Relaxed structures: Cmce LaOS(201) on I4/m Ba2CaWO6(001)

2 cells of LaOS(201) on 3 of Ba2CaWO6(001), with [010] along [100]; the film is strained by +0.3% and −0.1% in the plane and −0.2% along its normal. The learned potential PET-MAD placed the film on the substrate, for up to three pairs of terminations. DFT then relaxed up to 6 Å on each side of the interface, with the rest of the substrate held and the rest of the film rigid, and the same atoms of each slab alone.

The interface (30 Ba, 15 Ca, 36 La, 126 O, 36 S and 15 W atoms), relaxed in r2SCAN+rVV10:
258
Lattice="5.9248 0 0 0 17.7743 0 0 0 53.76" pbc="T T F"
O 0.256 5.586 6.73
O 0.256 11.511 6.73
O 0.256 17.435 6.73
Ba 5.882 3.109 7.02
Ba 2.755 5.875 7.031
Ba 5.882 9.034 7.02
Ba 2.755 11.8 7.031
Ba 5.882 14.959 7.02
Ba 2.755 17.725 7.031
O 2.94 3.073 7.082
O 2.94 8.998 7.082
O 2.94 14.923 7.082
O 4.086 1.411 8.934
O 1.399 1.8 8.95
O 4.086 7.336 8.934
O 1.399 7.724 8.95
O 4.086 13.261 8.934
O 1.399 13.649 8.95
Ca 5.881 0.01 8.957
W 2.94 2.955 8.996
Ca 5.881 5.935 8.957
W 2.94 8.879 8.996
Ca 5.881 11.859 8.957
W 2.94 14.804 8.996
O 4.487 4.112 9.062
O 1.785 4.493 9.116
O 4.487 10.037 9.062
O 1.785 10.418 9.116
O 4.487 15.961 9.062
O 1.785 16.343 9.116
O 2.956 2.867 10.926
O 2.956 8.792 10.926
O 2.956 14.717 10.926
Ba 0.012 2.97 11.143
Ba 0.012 8.895 11.143
Ba 0.012 14.82 11.143
Ba 2.966 0.006 11.151
Ba 2.966 5.931 11.151
Ba 2.966 11.856 11.151
O 5.916 0.013 11.288
O 5.916 5.938 11.288
O 5.916 11.862 11.288
W 0 0 13.207
O 1.396 1.32 13.207
O 4.605 1.396 13.207
Ca 2.962 2.962 13.207
O 1.32 4.529 13.207
O 4.529 4.605 13.207
W 0 5.925 13.207
O 1.396 7.245 13.207
O 4.605 7.321 13.207
Ca 2.962 8.887 13.207
O 1.32 10.453 13.207
O 4.529 10.53 13.207
W 0 11.85 13.207
O 1.396 13.169 13.207
O 4.605 13.246 13.207
Ca 2.962 14.812 13.207
O 1.32 16.378 13.207
O 4.529 16.454 13.207
O 0 0 15.128
O 0 5.925 15.128
O 0 11.85 15.128
Ba 2.962 0 15.302
Ba 0 2.962 15.302
Ba 2.962 5.925 15.302
Ba 0 8.887 15.302
Ba 2.962 11.85 15.302
Ba 0 14.812 15.302
O 2.962 2.962 15.477
O 2.962 8.887 15.477
O 2.962 14.812 15.477
Ca 0 0 17.398
O 1.566 1.643 17.398
O 4.282 1.566 17.398
W 2.962 2.962 17.398
O 4.359 4.282 17.398
O 1.643 4.359 17.398
Ca 0 5.925 17.398
O 4.282 7.491 17.398
O 1.566 7.567 17.398
W 2.962 8.887 17.398
O 4.359 10.207 17.398
O 1.643 10.283 17.398
Ca 0 11.85 17.398
O 4.282 13.416 17.398
O 1.566 13.492 17.398
W 2.962 14.812 17.398
O 4.359 16.132 17.398
O 1.643 16.208 17.398
O 2.962 2.962 19.319
O 2.962 8.887 19.319
O 2.962 14.812 19.319
Ba 2.962 0 19.493
Ba 0 2.962 19.493
Ba 2.962 5.925 19.493
Ba 0 8.887 19.493
Ba 2.962 11.85 19.493
Ba 0 14.812 19.493
O 0 0 19.668
O 0 5.925 19.668
O 0 11.85 19.668
O 1.373 1.323 21.55
Ca 2.97 14.834 21.542
O 1.322 16.37 21.525
O 4.538 16.437 21.481
O 4.589 1.374 21.581
Ca 2.96 2.952 21.602
O 1.415 4.625 21.574
W 0.007 5.91 21.625
O 4.512 7.224 21.593
O 1.288 7.355 21.573
Ca 2.946 8.867 21.552
O 1.365 10.503 21.617
O 4.567 10.46 21.562
W 5.906 11.843 21.626
O 4.557 13.209 21.561
W 5.911 17.764 21.558
O 4.606 4.538 21.673
O 1.366 13.197 21.699
Ba 5.858 8.832 23.506
O 5.801 11.817 23.53
O 5.92 17.675 23.478
Ba 2.916 0.11 23.566
O 0.082 5.992 23.561
Ba 0.065 14.835 23.62
Ba 2.978 5.751 23.72
Ba 2.939 11.894 23.664
Ba 0.017 2.889 23.797
O 2.774 2.865 23.84
O 3.082 8.887 23.841
O 3.196 15.145 23.767
O 1.352 10.06 25.361
O 4.187 1.378 25.486
O 4.341 4.194 25.475
O 1.722 13.601 25.5
O 4.386 13.567 25.501
W 3.074 14.883 25.602
W 2.808 8.901 25.669
O 1.727 16.308 25.666
Ca 5.869 17.738 25.684
W 2.976 2.965 25.81
O 1.655 4.27 25.823
O 4.378 7.774 25.812
O 1.522 1.556 25.881
Ca 5.872 5.765 26.132
Ca 0.147 12.144 26.096
O 4.315 16.222 26.179
O 1.685 7.629 26.332
O 3.662 10.206 26.647
La 2.726 0.095 27.423
O 3.381 2.527 27.585
La 5.652 9.049 27.662
O 0.715 11.009 27.847
S 3.058 14.915 28.145
S 4.502 4.87 28.495
S 5.806 6.417 28.919
S 1.472 13.869 28.94
O 0.991 0.159 29.063
La 5.374 2.068 29.158
La 2.471 10.887 29.198
O 4.069 0.164 29.407
O 4.056 9.062 29.404
O 1.222 8.891 29.551
La 5.463 15.965 29.744
La 2.649 7.038 29.772
S 1.668 3.996 29.994
S 4.699 12.937 30.043
S 3.176 3.014 31.077
S 0.218 11.889 31.156
La 5.526 8.831 31.32
La 2.503 17.771 31.253
O 3.999 6.968 31.638
O 3.937 15.923 31.602
O 0.975 15.958 31.586
O 1.076 6.984 31.721
La 5.508 5.141 31.937
La 2.484 13.998 31.935
S 0.236 2.011 32.094
S 3.252 10.933 32.205
S 4.726 1.029 33.268
S 1.763 9.916 33.268
La 2.494 6.882 33.518
La 5.456 15.769 33.518
O 1.046 5.008 33.836
O 4.004 5.006 33.835
O 1.042 13.893 33.835
O 4.008 13.895 33.836
La 2.494 3.135 34.149
La 5.456 12.022 34.149
S 1.765 0.109 34.39
S 4.727 8.996 34.39
S 0.258 7.93 35.471
S 3.22 16.817 35.471
La 5.454 4.898 35.715
La 2.491 13.785 35.715
O 0.977 3.022 36.035
O 3.943 3.021 36.033
O 0.981 11.908 36.033
O 3.939 11.909 36.035
La 5.454 1.149 36.347
La 2.491 10.037 36.347
S 3.225 7.011 36.592
S 0.262 15.898 36.592
S 1.763 5.949 37.665
S 4.726 14.836 37.665
La 2.494 2.914 37.915
La 5.456 11.802 37.915
O 1.046 1.04 38.232
O 4.004 1.038 38.232
O 1.042 9.925 38.232
O 4.008 9.927 38.232
La 5.456 8.054 38.546
La 2.494 16.941 38.546
S 4.727 5.028 38.787
S 1.765 13.915 38.787
S 0.258 3.962 39.868
S 3.22 12.85 39.868
La 5.454 0.93 40.112
La 2.491 9.817 40.112
O 0.981 7.941 40.43
O 3.939 7.941 40.432
O 0.977 16.828 40.432
O 3.943 16.828 40.43
La 2.491 6.069 40.744
La 5.454 14.956 40.744
S 3.225 3.043 40.988
S 0.262 11.93 40.988
S 1.755 1.988 42.08
S 4.717 10.875 42.08
La 5.46 7.834 42.302
La 2.497 16.721 42.302
O 4.049 5.901 42.572
O 1.087 14.788 42.572
O 1.105 6.036 42.658
O 4.067 14.923 42.658
La 5.544 4.102 42.889
La 2.582 12.989 42.889
S 4.696 0.976 43.21
S 1.733 9.863 43.21
S 0.317 0.008 44.283
S 3.28 8.895 44.283
La 2.718 5.919 44.498
La 5.68 14.806 44.498
O 1.158 4.049 44.666
O 4.12 12.936 44.666
O 4.093 3.882 44.924
O 1.13 12.769 44.924
La 2.399 2.129 45.168
La 5.362 11.016 45.168
S 5.587 6.968 45.522
S 2.625 15.855 45.522
La 5.742 4.163 46.551
La 2.779 13.05 46.551
O 1.308 2.632 46.951
O 4.27 11.52 46.951
S 4.186 6.659 47.05
S 1.224 15.546 47.05

The strained slab of Cmce LaOS(201) alone (36 La, 36 O and 36 S atoms), relaxed in r2SCAN+rVV10:
108
Lattice="5.9248 0 0 0 17.7743 0 0 0 33.6" pbc="T T F"
S 0.827 6.342 6.893
S 3.789 15.23 6.893
O 4.053 1.629 7.006
O 1.093 10.515 7.005
La 2.634 0.052 7.298
La 5.598 8.94 7.298
S 5.344 6.055 8.437
S 2.381 14.942 8.436
La 5.256 2.016 8.768
La 2.295 10.903 8.768
O 0.92 0.266 8.93
O 3.884 9.154 8.93
O 3.928 0.081 9.236
O 0.967 8.968 9.236
La 2.343 7.073 9.415
La 5.305 15.96 9.415
S 1.646 4.081 9.593
S 4.609 12.969 9.593
S 3.179 3.126 10.684
S 0.217 12.013 10.684
La 5.328 8.873 10.968
La 2.365 17.76 10.969
O 3.868 6.994 11.236
O 0.906 15.881 11.236
O 0.93 7.037 11.374
O 3.892 15.924 11.374
La 5.443 5.153 11.603
La 2.481 14.04 11.602
S 0.209 2.086 11.833
S 3.172 10.973 11.833
S 4.678 1.05 12.927
S 1.715 9.937 12.927
La 2.446 6.903 13.176
La 5.408 15.79 13.176
O 0.998 5.028 13.493
O 3.956 5.027 13.493
O 0.994 13.914 13.493
O 3.96 13.915 13.493
La 2.446 3.155 13.807
La 5.408 12.042 13.807
S 1.717 0.129 14.048
S 4.679 9.017 14.048
S 0.21 7.951 15.129
S 3.172 16.838 15.129
La 5.406 4.919 15.374
La 2.443 13.806 15.374
O 0.929 3.043 15.693
O 3.895 3.042 15.691
O 0.933 11.929 15.691
O 3.891 11.93 15.693
La 5.406 1.17 16.005
La 2.443 10.057 16.005
S 3.177 7.032 16.25
S 0.214 15.919 16.25
S 1.715 5.969 17.323
S 4.678 14.856 17.323
La 2.446 2.935 17.573
La 5.408 11.822 17.573
O 0.998 1.06 17.89
O 3.956 1.059 17.89
O 0.994 9.946 17.89
O 3.96 9.947 17.89
La 5.408 8.075 18.204
La 2.446 16.962 18.204
S 4.679 5.049 18.445
S 1.717 13.936 18.445
S 0.21 3.983 19.526
S 3.172 12.87 19.526
La 5.406 0.951 19.77
La 2.443 9.838 19.77
O 0.933 7.961 20.088
O 3.891 7.962 20.09
O 0.929 16.849 20.09
O 3.895 16.848 20.088
La 2.443 6.09 20.402
La 5.406 14.977 20.402
S 3.177 3.064 20.646
S 0.214 11.951 20.646
S 1.707 2.009 21.738
S 4.669 10.896 21.738
La 5.412 7.855 21.96
La 2.449 16.742 21.96
O 4.001 5.921 22.23
O 1.039 14.809 22.23
O 1.057 6.057 22.316
O 4.019 14.944 22.316
La 5.496 4.123 22.547
La 2.534 13.01 22.547
S 4.647 0.996 22.868
S 1.685 9.883 22.868
S 0.269 0.028 23.941
S 3.232 8.915 23.941
La 2.67 5.94 24.156
La 5.632 14.827 24.156
O 1.11 4.07 24.324
O 4.072 12.957 24.324
O 4.045 3.903 24.582
O 1.082 12.79 24.582
La 2.351 2.15 24.826
La 5.314 11.037 24.826
S 5.539 6.989 25.18
S 2.577 15.876 25.18
La 5.694 4.184 26.209
La 2.731 13.071 26.209
O 1.26 2.653 26.609
O 4.222 11.54 26.609
S 4.138 6.68 26.708
S 1.176 15.567 26.708

The interface (30 Ba, 15 Ca, 36 La, 126 O, 36 S and 15 W atoms), relaxed in r2SCAN+rVV10:
258
Lattice="5.9248 0 0 0 17.7743 0 0 0 53.76" pbc="T T F"
Ca 2.965 2.96 6.531
Ca 2.965 8.885 6.531
Ca 2.965 14.81 6.531
O 1.341 1.306 6.702
O 4.62 1.337 6.711
O 1.31 4.583 6.718
O 4.59 4.616 6.718
O 1.341 7.23 6.702
O 4.62 7.261 6.711
O 1.31 10.508 6.718
O 4.59 10.54 6.718
O 1.341 13.155 6.702
O 4.62 13.186 6.711
O 1.31 16.433 6.718
O 4.59 16.465 6.718
W 0.003 0 6.92
W 0.003 5.924 6.92
W 0.003 11.849 6.92
O 0.006 0.006 8.726
Ba 2.967 0 8.697
Ba 0.004 2.962 8.694
O 0.006 5.931 8.726
Ba 2.967 5.925 8.697
Ba 0.004 8.887 8.694
Ba 2.967 11.849 8.697
O 0.006 11.855 8.726
Ba 0.004 14.812 8.694
O 2.962 2.955 8.883
O 2.962 8.88 8.883
O 2.962 14.804 8.883
O 4.269 1.552 10.848
O 1.556 1.653 10.846
W 2.962 2.96 10.819
O 4.37 4.267 10.839
O 1.655 4.366 10.842
O 4.269 7.476 10.848
O 1.556 7.578 10.846
W 2.962 8.885 10.819
O 4.37 10.191 10.839
O 1.655 10.291 10.842
O 4.269 13.401 10.848
O 1.556 13.503 10.846
W 2.962 14.809 10.819
O 4.37 16.116 10.839
O 1.655 16.215 10.842
Ca 0 5.922 10.926
Ca 0 11.847 10.926
Ca 0 17.772 10.926
O 2.962 2.962 12.768
O 2.962 8.887 12.768
O 2.962 14.812 12.768
Ba 2.962 0 12.942
Ba 0 2.962 12.942
Ba 2.962 5.925 12.942
Ba 0 8.887 12.942
Ba 2.962 11.85 12.942
Ba 0 14.812 12.942
O 0 0 13.116
O 0 5.925 13.116
O 0 11.85 13.116
W 0 0 15.037
O 1.396 1.32 15.037
O 4.605 1.396 15.037
Ca 2.962 2.962 15.037
O 1.32 4.529 15.037
O 4.529 4.605 15.037
W 0 5.925 15.037
O 1.396 7.245 15.037
O 4.605 7.321 15.037
Ca 2.962 8.887 15.037
O 1.32 10.453 15.037
O 4.529 10.53 15.037
W 0 11.85 15.037
O 1.396 13.169 15.037
O 4.605 13.246 15.037
Ca 2.962 14.812 15.037
O 1.32 16.378 15.037
O 4.529 16.454 15.037
O 0 0 16.959
O 0 5.925 16.959
O 0 11.85 16.959
Ba 2.962 0 17.133
Ba 0 2.962 17.133
Ba 2.962 5.925 17.133
Ba 0 8.887 17.133
Ba 2.962 11.85 17.133
Ba 0 14.812 17.133
O 2.962 2.962 17.307
O 2.962 8.887 17.307
O 2.962 14.812 17.307
Ca 0 0 19.229
O 1.566 1.643 19.229
O 4.282 1.566 19.229
W 2.962 2.962 19.229
O 4.359 4.282 19.229
O 1.643 4.359 19.229
Ca 0 5.925 19.229
O 4.282 7.491 19.229
O 1.566 7.567 19.229
W 2.962 8.887 19.229
O 4.359 10.207 19.229
O 1.643 10.283 19.229
Ca 0 11.85 19.229
O 4.282 13.416 19.229
O 1.566 13.492 19.229
W 2.962 14.812 19.229
O 4.359 16.132 19.229
O 1.643 16.208 19.229
O 2.957 8.847 21.141
O 2.958 2.972 21.152
O 2.994 14.815 21.156
Ba 2.985 0 21.33
Ba 0.001 2.939 21.268
Ba 2.952 5.916 21.274
Ba 0.008 8.896 21.328
Ba 2.96 11.859 21.291
Ba 5.923 14.798 21.288
O 5.787 0.05 21.507
O 0.161 5.965 21.526
O 5.844 11.949 21.461
O 1.392 10.51 23.223
O 1.245 1.497 23.308
O 4.714 4.419 23.252
O 4.423 7.112 23.304
O 4.597 10.46 23.313
O 1.284 13.274 23.305
O 1.401 16.482 23.269
W 0.027 0.003 23.439
Ca 2.956 3.002 23.43
W 5.892 5.909 23.431
Ca 2.971 8.855 23.426
W 5.917 11.841 23.391
Ca 2.927 14.793 23.473
O 4.43 1.242 23.559
O 1.456 4.698 23.556
O 1.191 7.388 23.616
O 4.497 13.145 23.571
O 4.623 16.352 23.559
O 0.243 0.067 25.305
Ba 5.83 2.843 25.335
Ba 2.89 11.524 25.289
O 0.221 11.756 25.261
O 5.672 5.828 25.408
Ba 2.885 6.184 25.416
Ba 5.886 14.821 25.357
O 3.39 8.943 25.647
Ba 5.904 8.966 25.638
Ba 3.101 17.682 25.57
O 3.361 3.445 25.719
O 2.493 15.02 25.774
S 2.329 3.342 27.059
O 1.416 7.366 27.473
O 4.625 16.334 27.473
S 4.616 12.139 27.628
La 0.133 5.547 27.859
La 3.093 14.677 27.922
S 2.872 11.761 28.789
S 5.754 2.796 28.993
La 2.754 7.771 29.218
O 4.375 6.046 29.383
La 5.743 16.8 29.355
O 1.405 14.986 29.551
O 1.529 5.857 29.781
O 4.49 14.863 29.9
La 2.974 3.944 29.973
S 2.164 0.981 30.072
S 5.162 9.907 30.109
La 5.911 13.014 30.093
S 0.788 8.977 31.204
S 3.679 0.073 31.261
La 5.917 5.818 31.535
La 2.936 14.78 31.615
O 1.471 3.971 31.927
O 4.417 4.014 31.863
O 1.49 12.867 31.867
O 4.435 12.873 31.945
La 0.036 2.131 32.131
La 3.022 10.984 32.18
S 3.69 7.914 32.345
S 0.74 16.824 32.401
S 2.251 6.902 33.505
S 5.214 15.79 33.505
La 2.982 3.868 33.755
La 0.02 12.755 33.755
O 1.534 1.994 34.072
O 4.492 1.992 34.072
O 1.53 10.879 34.072
O 4.496 10.881 34.072
La 2.982 0.121 34.386
La 0.02 9.008 34.386
S 5.216 5.982 34.627
S 2.253 14.869 34.627
S 0.746 4.917 35.708
S 3.708 13.804 35.708
La 0.017 1.884 35.953
La 2.98 10.771 35.953
O 1.465 0.008 36.272
O 4.432 0.007 36.27
O 1.469 8.895 36.27
O 4.427 8.895 36.272
La 2.979 7.023 36.584
La 0.017 15.91 36.584
S 3.713 3.997 36.829
S 0.75 12.884 36.829
S 2.251 2.935 37.902
S 5.214 11.822 37.902
La 0.02 8.788 38.152
La 2.982 17.675 38.152
O 1.53 6.912 38.469
O 4.496 6.913 38.469
O 1.534 15.8 38.469
O 4.492 15.799 38.469
La 0.02 5.04 38.783
La 2.982 13.927 38.783
S 5.216 2.014 39.024
S 2.253 10.901 39.024
S 0.746 0.949 40.105
S 3.708 9.836 40.105
La 2.98 6.804 40.349
La 0.017 15.691 40.349
O 1.469 4.927 40.667
O 4.427 4.928 40.669
O 1.465 13.815 40.669
O 4.432 13.814 40.667
La 2.979 3.055 40.981
La 0.017 11.942 40.981
S 3.713 0.029 41.225
S 0.75 8.916 41.225
S 5.205 7.862 42.317
S 2.243 16.749 42.317
La 0.023 4.82 42.539
La 2.985 13.707 42.539
O 4.537 2.887 42.809
O 1.575 11.774 42.809
O 1.593 3.022 42.895
O 4.555 11.909 42.895
La 0.108 1.088 43.125
La 3.07 9.976 43.125
S 2.221 6.849 43.447
S 5.184 15.736 43.447
S 3.768 5.881 44.52
S 0.805 14.768 44.52
La 3.206 2.906 44.735
La 0.244 11.793 44.735
O 1.646 1.035 44.903
O 4.608 9.923 44.903
O 4.581 0.868 45.161
O 1.619 9.755 45.161
La 5.85 8.003 45.405
La 2.888 16.89 45.405
S 0.15 3.954 45.759
S 3.113 12.841 45.759
La 0.305 1.149 46.788
La 3.268 10.037 46.788
O 4.758 8.506 47.188
O 1.796 17.393 47.188
S 4.675 3.646 47.287
S 1.712 12.533 47.287
